Relaxed structures from a DFT study of interstitial Cl at the 30° Shockley partial in Ge (Fd-3m)

They can include metastable forms and reference structures, such as a clean host or a free molecule. Learned potentials proposed many of the starting structures, and made any amorphous part.

The defect in the perfect supercell (ClGe576, charge +1), relaxed in r2SCAN:
577
Lattice="20.8635 -19.6703 0 20.8635 19.6703 0 0 0 16.0607" pbc="T T T"
Ge 20.865 -19.664 0.003
Ge 20.864 -17.204 0.002
Ge 23.182 -16.392 0.002
Ge 16.231 -13.908 0.002
Ge 23.18 -13.933 0.002
Ge 18.552 -13.1 0.001
Ge 25.498 -13.121 0.002
Ge 25.497 -10.661 0.003
Ge 11.59 -10.638 0
Ge 18.55 -10.645 0
Ge 27.817 -9.851 0.002
Ge 13.91 -9.825 0.001
Ge 20.87 -9.832 0
Ge 13.91 -7.37 0
Ge 20.872 -7.376 -0.001
Ge 27.822 -7.385 0.001
Ge 9.268 -6.554 0
Ge 16.231 -6.556 0
Ge 23.19 -6.555 0
Ge 30.15 -6.58 0.015
Ge 9.268 -4.098 0
Ge 16.23 -4.101 0
Ge 23.186 -4.098 0.001
Ge 37.076 -4.075 0.016
Ge 4.627 -3.279 -0.001
Ge 11.588 -3.285 0
Ge 18.55 -3.285 0
Ge 25.502 -3.274 0.003
Ge 4.628 -0.823 0
Ge 11.589 -0.83 0.001
Ge 18.55 -0.83 0
Ge 25.501 -0.815 -0.001
Ge 39.409 -0.804 0.002
Ge 32.434 -0.712 0.032
Ge 6.948 -0.01 0
Ge 13.909 -0.017 0
Ge 20.866 -0.004 -0.001
Ge 27.815 0.015 0.002
Ge 34.778 0.057 0.014
Ge 6.947 2.445 0.001
Ge 13.91 2.438 0.001
Ge 20.866 2.453 -0.001
Ge 27.816 2.474 0.001
Ge 34.772 2.508 0.006
Ge 16.232 3.246 0.002
Ge 9.268 3.254 0.002
Ge 23.181 3.279 -0.001
Ge 30.124 3.318 0.006
Ge 37.098 3.308 0.003
Ge 9.264 5.708 0.003
Ge 16.238 5.697 0.006
Ge 23.181 5.737 -0.001
Ge 30.13 5.77 0.002
Ge 11.59 6.507 0.006
Ge 18.547 6.541 0.001
Ge 25.496 6.562 -0.001
Ge 32.452 6.578 0.001
Ge 11.584 8.959 0.013
Ge 18.547 9 0.002
Ge 25.496 9.02 -0.001
Ge 13.928 9.729 0.031
Ge 20.861 9.83 -0.001
Ge 27.812 9.845 0
Ge 20.86 12.289 0.003
Ge 27.812 12.301 0
Ge 23.176 13.113 0.001
Ge 23.172 15.571 0
Ge 18.541 16.401 0.001
Ge 32.388 -3.173 0.109
Ge 13.975 12.191 0.109
Ge 19.706 -16.384 2.009
Ge 19.705 -13.926 2.009
Ge 26.656 -13.941 2.009
Ge 15.069 -13.096 2.01
Ge 22.024 -13.112 2.009
Ge 22.024 -10.655 2.009
Ge 28.973 -10.671 2.01
Ge 15.07 -10.641 2.009
Ge 10.428 -9.824 2.008
Ge 17.39 -9.829 2.008
Ge 24.342 -9.838 2.01
Ge 10.429 -7.369 2.008
Ge 17.392 -7.374 2.008
Ge 24.345 -7.38 2.008
Ge 31.29 -7.401 2.026
Ge 12.749 -6.555 2.008
Ge 19.712 -6.56 2.007
Ge 26.664 -6.561 2.011
Ge 33.595 -6.562 2.024
Ge 5.787 -4.095 2.007
Ge 12.749 -4.1 2.008
Ge 19.711 -4.105 2.006
Ge 26.66 -4.1 2.009
Ge 33.63 -4.093 2.024
Ge 8.107 -3.281 2.008
Ge 15.07 -3.286 2.008
Ge 22.027 -3.28 2.008
Ge 28.979 -3.282 2.011
Ge 35.936 -3.254 2.027
Ge 1.157 -0.817 2.01
Ge 8.109 -0.826 2.008
Ge 15.07 -0.831 2.008
Ge 22.026 -0.823 2.006
Ge 28.977 -0.814 2.004
Ge 35.932 -0.794 2.013
Ge 3.475 0 2.009
Ge 10.429 -0.013 2.009
Ge 17.39 -0.017 2.008
Ge 24.342 0.002 2.007
Ge 38.252 0.016 2.01
Ge 31.273 0.066 2.038
Ge 10.429 2.441 2.01
Ge 17.392 2.438 2.009
Ge 3.475 2.457 2.009
Ge 24.341 2.461 2.006
Ge 31.285 2.515 2.018
Ge 38.25 2.474 2.009
Ge 5.794 3.271 2.009
Ge 12.75 3.251 2.011
Ge 19.706 3.269 2.007
Ge 26.655 3.288 2.008
Ge 33.61 3.311 2.015
Ge 12.752 5.704 2.015
Ge 19.707 5.727 2.008
Ge 26.657 5.746 2.007
Ge 33.612 5.765 2.011
Ge 8.112 6.541 2.009
Ge 15.077 6.502 2.018
Ge 22.021 6.555 2.006
Ge 28.97 6.578 2.01
Ge 15.089 8.95 2.037
Ge 22.02 9.013 2.007
Ge 28.972 9.033 2.008
Ge 10.43 9.809 2.013
Ge 17.386 9.829 2.004
Ge 24.336 9.838 2.006
Ge 17.384 12.297 2.011
Ge 24.335 12.296 2.008
Ge 19.703 13.116 2.009
Ge 26.651 13.12 2.006
Ge 19.698 15.577 2.011
Ge 22.017 16.395 2.008
Ge 20.862 -19.666 4.017
Ge 20.862 -17.207 4.016
Ge 23.181 -16.391 4.016
Ge 16.227 -13.922 4.016
Ge 23.181 -13.934 4.016
Ge 18.546 -13.108 4.016
Ge 25.5 -13.118 4.016
Ge 18.547 -10.651 4.016
Ge 25.5 -10.659 4.017
Ge 11.588 -10.639 4.016
Ge 13.909 -9.827 4.016
Ge 20.866 -9.835 4.016
Ge 27.819 -9.842 4.018
Ge 13.911 -7.372 4.016
Ge 20.869 -7.378 4.016
Ge 27.819 -7.383 4.02
Ge 9.267 -6.551 4.015
Ge 16.231 -6.559 4.016
Ge 23.188 -6.559 4.017
Ge 30.135 -6.561 4.029
Ge 9.267 -4.096 4.016
Ge 16.232 -4.104 4.015
Ge 23.186 -4.101 4.016
Ge 30.138 -4.101 4.02
Ge 37.091 -4.093 4.029
Ge 4.63 -3.276 4.016
Ge 11.588 -3.283 4.015
Ge 18.552 -3.292 4.014
Ge 25.503 -3.279 4.018
Ge 32.451 -3.272 4.025
Ge 4.632 -0.82 4.016
Ge 11.59 -0.828 4.016
Ge 18.553 -0.839 4.01
Ge 25.501 -0.819 4.014
Ge 32.454 -0.805 4.012
Ge 39.407 -0.812 4.018
Ge 6.951 -0.004 4.016
Ge 13.91 -0.016 4.016
Ge 20.866 -0.006 4.013
Ge 27.817 0.004 4.014
Ge 34.77 0.018 4.02
Ge 13.912 2.438 4.017
Ge 6.952 2.453 4.016
Ge 20.867 2.452 4.013
Ge 27.816 2.466 4.013
Ge 34.771 2.477 4.016
Ge 16.233 3.25 4.018
Ge 9.272 3.267 4.016
Ge 23.181 3.279 4.013
Ge 30.125 3.312 4.024
Ge 37.09 3.291 4.016
Ge 9.272 5.725 4.016
Ge 16.238 5.704 4.023
Ge 23.181 5.737 4.013
Ge 30.129 5.766 4.018
Ge 11.592 6.538 4.016
Ge 18.546 6.549 4.013
Ge 25.495 6.564 4.013
Ge 32.45 6.577 4.017
Ge 11.593 8.998 4.02
Ge 18.546 9.011 4.014
Ge 25.496 9.022 4.013
Ge 13.908 9.821 4.012
Ge 20.861 9.834 4.014
Ge 27.809 9.854 4.01
Ge 13.911 12.287 4.026
Ge 20.859 12.294 4.018
Ge 27.81 12.307 4.014
Ge 16.225 13.117 4.019
Ge 23.176 13.116 4.016
Ge 23.175 15.574 4.017
Ge 18.544 16.399 4.02
Ge 19.704 -16.387 6.023
Ge 19.705 -13.929 6.023
Ge 26.658 -13.939 6.023
Ge 15.068 -13.102 6.022
Ge 22.024 -13.113 6.023
Ge 22.025 -10.655 6.023
Ge 28.978 -10.664 6.024
Ge 15.069 -10.646 6.022
Ge 10.427 -9.82 6.021
Ge 17.389 -9.832 6.023
Ge 24.344 -9.837 6.024
Ge 10.429 -7.366 6.022
Ge 17.392 -7.376 6.023
Ge 24.346 -7.379 6.026
Ge 31.298 -7.386 6.033
Ge 12.749 -6.554 6.022
Ge 19.712 -6.56 6.025
Ge 26.663 -6.559 6.028
Ge 33.612 -6.56 6.034
Ge 5.787 -4.094 6.025
Ge 12.75 -4.1 6.022
Ge 19.712 -4.105 6.024
Ge 26.663 -4.1 6.025
Ge 33.614 -4.095 6.034
Ge 8.107 -3.279 6.023
Ge 15.07 -3.288 6.022
Ge 22.029 -3.282 6.024
Ge 28.978 -3.275 6.027
Ge 35.928 -3.269 6.033
Ge 1.155 -0.817 6.024
Ge 8.11 -0.823 6.023
Ge 15.072 -0.835 6.021
Ge 22.025 -0.824 6.021
Ge 28.977 -0.815 6.021
Ge 35.93 -0.809 6.026
Ge 3.473 0.001 6.024
Ge 10.43 -0.009 6.022
Ge 17.395 -0.029 6.017
Ge 24.34 0.001 6.02
Ge 31.291 0.014 6.017
Ge 38.248 0.01 6.024
Ge 10.431 2.448 6.022
Ge 17.4 2.421 6.012
Ge 3.475 2.458 6.023
Ge 24.339 2.46 6.02
Ge 31.292 2.478 6.018
Ge 38.249 2.468 6.023
Ge 5.794 3.274 6.023
Ge 12.751 3.26 6.021
Ge 19.707 3.269 6.019
Ge 26.653 3.286 6.018
Ge 33.61 3.298 6.021
Ge 12.753 5.718 6.021
Ge 19.709 5.729 6.018
Ge 26.655 5.746 6.019
Ge 33.611 5.755 6.021
Ge 8.114 6.547 6.023
Ge 15.07 6.537 6.018
Ge 22.023 6.555 6.02
Ge 28.962 6.595 6.012
Ge 15.071 9.001 6.016
Ge 22.023 9.014 6.02
Ge 28.967 9.045 6.017
Ge 10.432 9.824 6.026
Ge 17.385 9.83 6.021
Ge 24.337 9.839 6.021
Ge 17.384 12.291 6.027
Ge 24.333 12.297 6.024
Ge 19.7 13.115 6.026
Ge 26.651 13.12 6.024
Ge 19.699 15.574 6.028
Ge 22.017 16.395 6.026
Ge 20.86 -19.666 8.031
Ge 20.862 -17.208 8.03
Ge 23.181 -16.392 8.03
Ge 16.228 -13.92 8.029
Ge 23.182 -13.934 8.03
Ge 18.547 -13.106 8.03
Ge 25.5 -13.117 8.03
Ge 25.502 -10.659 8.031
Ge 11.589 -10.635 8.027
Ge 18.549 -10.649 8.03
Ge 13.909 -9.824 8.028
Ge 20.868 -9.834 8.03
Ge 27.82 -9.841 8.032
Ge 13.911 -7.369 8.029
Ge 20.873 -7.377 8.033
Ge 27.824 -7.381 8.036
Ge 9.268 -6.553 8.03
Ge 16.231 -6.556 8.03
Ge 23.192 -6.557 8.035
Ge 30.14 -6.559 8.039
Ge 9.268 -4.098 8.03
Ge 16.231 -4.102 8.03
Ge 23.19 -4.099 8.033
Ge 30.14 -4.097 8.036
Ge 37.085 -4.096 8.039
Ge 4.626 -3.278 8.033
Ge 11.588 -3.286 8.029
Ge 18.551 -3.287 8.03
Ge 25.508 -3.276 8.034
Ge 32.453 -3.271 8.043
Ge 4.631 -0.821 8.031
Ge 11.589 -0.831 8.028
Ge 18.552 -0.833 8.029
Ge 25.498 -0.816 8.027
Ge 32.453 -0.8 8.023
Ge 39.405 -0.814 8.032
Ge 6.95 -0.005 8.03
Ge 13.91 -0.02 8.027
Ge 20.867 -0.005 8.028
Ge 27.812 0.01 8.024
Ge 34.769 0.022 8.028
Ge 13.912 2.434 8.024
Ge 6.951 2.452 8.03
Ge 20.866 2.453 8.027
Ge 27.814 2.472 8.025
Ge 34.771 2.481 8.027
Ge 16.239 3.229 8.011
Ge 9.271 3.265 8.029
Ge 23.181 3.279 8.028
Ge 30.113 3.342 7.995
Ge 37.091 3.292 8.029
Ge 9.271 5.723 8.029
Ge 16.249 5.674 7.995
Ge 23.181 5.737 8.028
Ge 30.123 5.787 8.011
Ge 11.591 6.535 8.027
Ge 18.548 6.543 8.025
Ge 25.496 6.563 8.027
Ge 32.45 6.582 8.024
Ge 11.593 8.994 8.028
Ge 18.55 9.006 8.024
Ge 25.496 9.021 8.028
Ge 13.909 9.815 8.023
Ge 20.864 9.832 8.027
Ge 27.811 9.849 8.029
Ge 13.909 12.287 8.044
Ge 20.854 12.291 8.034
Ge 27.811 12.303 8.03
Ge 16.222 13.113 8.036
Ge 23.172 13.115 8.033
Ge 23.17 15.572 8.035
Ge 18.538 16.397 8.036
Ge 19.707 -16.383 10.037
Ge 19.707 -13.925 10.037
Ge 26.655 -13.942 10.037
Ge 15.072 -13.09 10.034
Ge 22.025 -13.11 10.037
Ge 22.026 -10.652 10.038
Ge 28.976 -10.671 10.038
Ge 15.071 -10.637 10.035
Ge 10.428 -9.824 10.036
Ge 17.391 -9.826 10.037
Ge 24.344 -9.835 10.038
Ge 10.429 -7.369 10.037
Ge 17.392 -7.371 10.038
Ge 24.355 -7.376 10.044
Ge 31.304 -7.4 10.04
Ge 12.749 -6.555 10.037
Ge 19.712 -6.557 10.039
Ge 26.677 -6.555 10.047
Ge 5.787 -4.098 10.039
Ge 12.749 -4.1 10.037
Ge 19.711 -4.102 10.038
Ge 26.671 -4.094 10.044
Ge 8.107 -3.283 10.038
Ge 15.07 -3.286 10.037
Ge 22.028 -3.279 10.038
Ge 28.992 -3.27 10.047
Ge 35.922 -3.255 10.04
Ge 1.154 -0.82 10.038
Ge 8.107 -0.829 10.037
Ge 15.07 -0.831 10.036
Ge 22.026 -0.821 10.037
Ge 28.974 -0.8 10.033
Ge 35.93 -0.793 10.037
Ge 3.472 -0.002 10.038
Ge 10.428 -0.018 10.035
Ge 17.39 -0.017 10.036
Ge 24.342 0.003 10.036
Ge 38.25 0.016 10.039
Ge 31.247 0.134 9.951
Ge 10.427 2.435 10.034
Ge 17.392 2.438 10.033
Ge 3.473 2.455 10.037
Ge 24.341 2.462 10.036
Ge 38.252 2.475 10.037
Ge 31.272 2.565 9.996
Ge 12.748 3.242 10.031
Ge 5.792 3.27 10.037
Ge 19.706 3.268 10.035
Ge 26.655 3.29 10.033
Ge 33.611 3.322 10.025
Ge 12.751 5.693 10.025
Ge 19.707 5.726 10.033
Ge 26.656 5.747 10.035
Ge 33.614 5.773 10.031
Ge 8.111 6.54 10.037
Ge 15.09 6.45 9.996
Ge 22.021 6.554 10.036
Ge 28.97 6.578 10.033
Ge 15.115 8.882 9.951
Ge 22.02 9.012 10.036
Ge 28.972 9.032 10.036
Ge 10.432 9.808 10.037
Ge 17.388 9.816 10.033
Ge 24.336 9.837 10.037
Ge 17.37 12.286 10.047
Ge 24.334 12.294 10.038
Ge 19.692 13.109 10.044
Ge 26.651 13.117 10.038
Ge 19.686 15.57 10.047
Ge 22.008 16.391 10.044
Ge 33.616 -6.582 10.07
Ge 33.61 -4.073 10.069
Ge 32.375 -2.955 11.928
Ge 13.987 11.971 11.93
Ge 20.861 -17.208 12.044
Ge 23.18 -16.393 12.044
Ge 16.235 -13.898 12.042
Ge 23.182 -13.932 12.044
Ge 18.556 -13.094 12.044
Ge 25.501 -13.117 12.044
Ge 25.503 -10.654 12.044
Ge 11.59 -10.638 12.044
Ge 18.553 -10.64 12.045
Ge 13.91 -9.825 12.044
Ge 20.872 -9.828 12.045
Ge 27.823 -9.838 12.044
Ge 13.91 -7.37 12.045
Ge 20.873 -7.373 12.046
Ge 9.268 -6.554 12.045
Ge 16.231 -6.556 12.045
Ge 23.191 -6.553 12.047
Ge 9.268 -4.099 12.045
Ge 16.23 -4.101 12.045
Ge 23.187 -4.096 12.046
Ge 4.626 -3.282 12.046
Ge 11.588 -3.285 12.045
Ge 18.55 -3.285 12.045
Ge 25.504 -3.272 12.046
Ge 4.627 -0.827 12.046
Ge 11.589 -0.83 12.045
Ge 18.55 -0.83 12.044
Ge 25.502 -0.814 12.044
Ge 39.402 -0.817 12.044
Ge 32.409 -0.552 11.963
Ge 6.946 -0.015 12.045
Ge 13.909 -0.017 12.044
Ge 20.866 -0.004 12.044
Ge 27.815 0.018 12.041
Ge 34.786 0.083 12.03
Ge 6.943 2.439 12.044
Ge 13.91 2.437 12.043
Ge 20.866 2.453 12.044
Ge 27.816 2.477 12.042
Ge 34.783 2.528 12.036
Ge 9.264 3.243 12.042
Ge 16.232 3.247 12.043
Ge 23.181 3.279 12.044
Ge 30.126 3.316 12.038
Ge 37.105 3.322 12.04
Ge 9.257 5.694 12.04
Ge 16.236 5.7 12.038
Ge 23.181 5.737 12.044
Ge 30.13 5.768 12.043
Ge 11.58 6.487 12.036
Ge 18.547 6.539 12.042
Ge 25.497 6.562 12.044
Ge 32.452 6.578 12.043
Ge 11.576 8.932 12.03
Ge 18.547 8.998 12.04
Ge 25.496 9.02 12.044
Ge 13.953 9.568 11.963
Ge 20.861 9.829 12.044
Ge 27.812 9.845 12.044
Ge 20.858 12.288 12.046
Ge 27.812 12.301 12.045
Ge 23.175 13.112 12.046
Ge 23.171 15.569 12.047
Ge 20.859 19.67 12.044
Ge 27.851 -7.367 12.057
Ge 30.189 -6.554 12.059
Ge 30.166 -4.063 12.071
Ge 37.037 -4.102 12.058
Ge 16.197 13.078 12.071
Ge 18.511 16.382 12.057
Cl 33.607 -5.327 13.212
Ge 19.731 -16.352 14.053
Ge 26.631 -13.973 14.053
Ge 19.72 -13.903 14.053
Ge 15.072 -13.094 14.053
Ge 22.036 -13.098 14.053
Ge 28.913 -10.749 14.051
Ge 15.071 -10.639 14.053
Ge 22.032 -10.644 14.053
Ge 10.429 -9.824 14.053
Ge 17.391 -9.827 14.053
Ge 24.35 -9.83 14.053
Ge 31.196 -7.574 14.078
Ge 10.429 -7.369 14.053
Ge 17.391 -7.372 14.053
Ge 24.352 -7.373 14.054
Ge 33.633 -7.424 14.073
Ge 12.749 -6.555 14.053
Ge 19.711 -6.557 14.053
Ge 26.671 -6.553 14.055
Ge 5.788 -4.098 14.053
Ge 12.749 -4.1 14.053
Ge 19.71 -4.101 14.053
Ge 26.659 -4.094 14.055
Ge 8.107 -3.283 14.053
Ge 15.07 -3.286 14.053
Ge 22.027 -3.278 14.053
Ge 28.968 -3.253 14.052
Ge 33.593 -3.23 14.072
Ge 36.03 -3.083 14.078
Ge 1.149 -0.824 14.054
Ge 8.108 -0.828 14.053
Ge 15.07 -0.831 14.053
Ge 22.026 -0.821 14.052
Ge 28.974 -0.792 14.052
Ge 35.996 -0.651 14.055
Ge 3.466 -0.011 14.053
Ge 10.428 -0.016 14.053
Ge 17.39 -0.017 14.052
Ge 24.342 0.004 14.052
Ge 31.276 0.073 14.056
Ge 38.311 0.093 14.051
Ge 3.462 2.443 14.053
Ge 10.427 2.439 14.053
Ge 17.392 2.438 14.052
Ge 24.341 2.462 14.052
Ge 31.285 2.521 14.058
Ge 38.279 2.533 14.052
Ge 5.779 3.248 14.053
Ge 12.749 3.248 14.053
Ge 19.706 3.269 14.052
Ge 26.656 3.289 14.052
Ge 33.613 3.314 14.053
Ge 12.749 5.701 14.052
Ge 19.706 5.727 14.052
Ge 26.657 5.747 14.052
Ge 33.614 5.768 14.053
Ge 8.083 6.482 14.052
Ge 15.077 6.495 14.058
Ge 22.021 6.553 14.052
Ge 28.97 6.578 14.052
Ge 15.086 8.943 14.055
Ge 22.02 9.012 14.052
Ge 28.972 9.032 14.052
Ge 10.365 9.665 14.055
Ge 17.388 9.808 14.052
Ge 24.336 9.836 14.052
Ge 17.394 12.268 14.052
Ge 24.335 12.294 14.053
Ge 19.703 13.109 14.055
Ge 26.652 13.116 14.053
Ge 19.691 15.568 14.055
Ge 22.01 16.389 14.054
Ge 30.119 -4.106 16.046
Ge 16.245 13.122 16.047
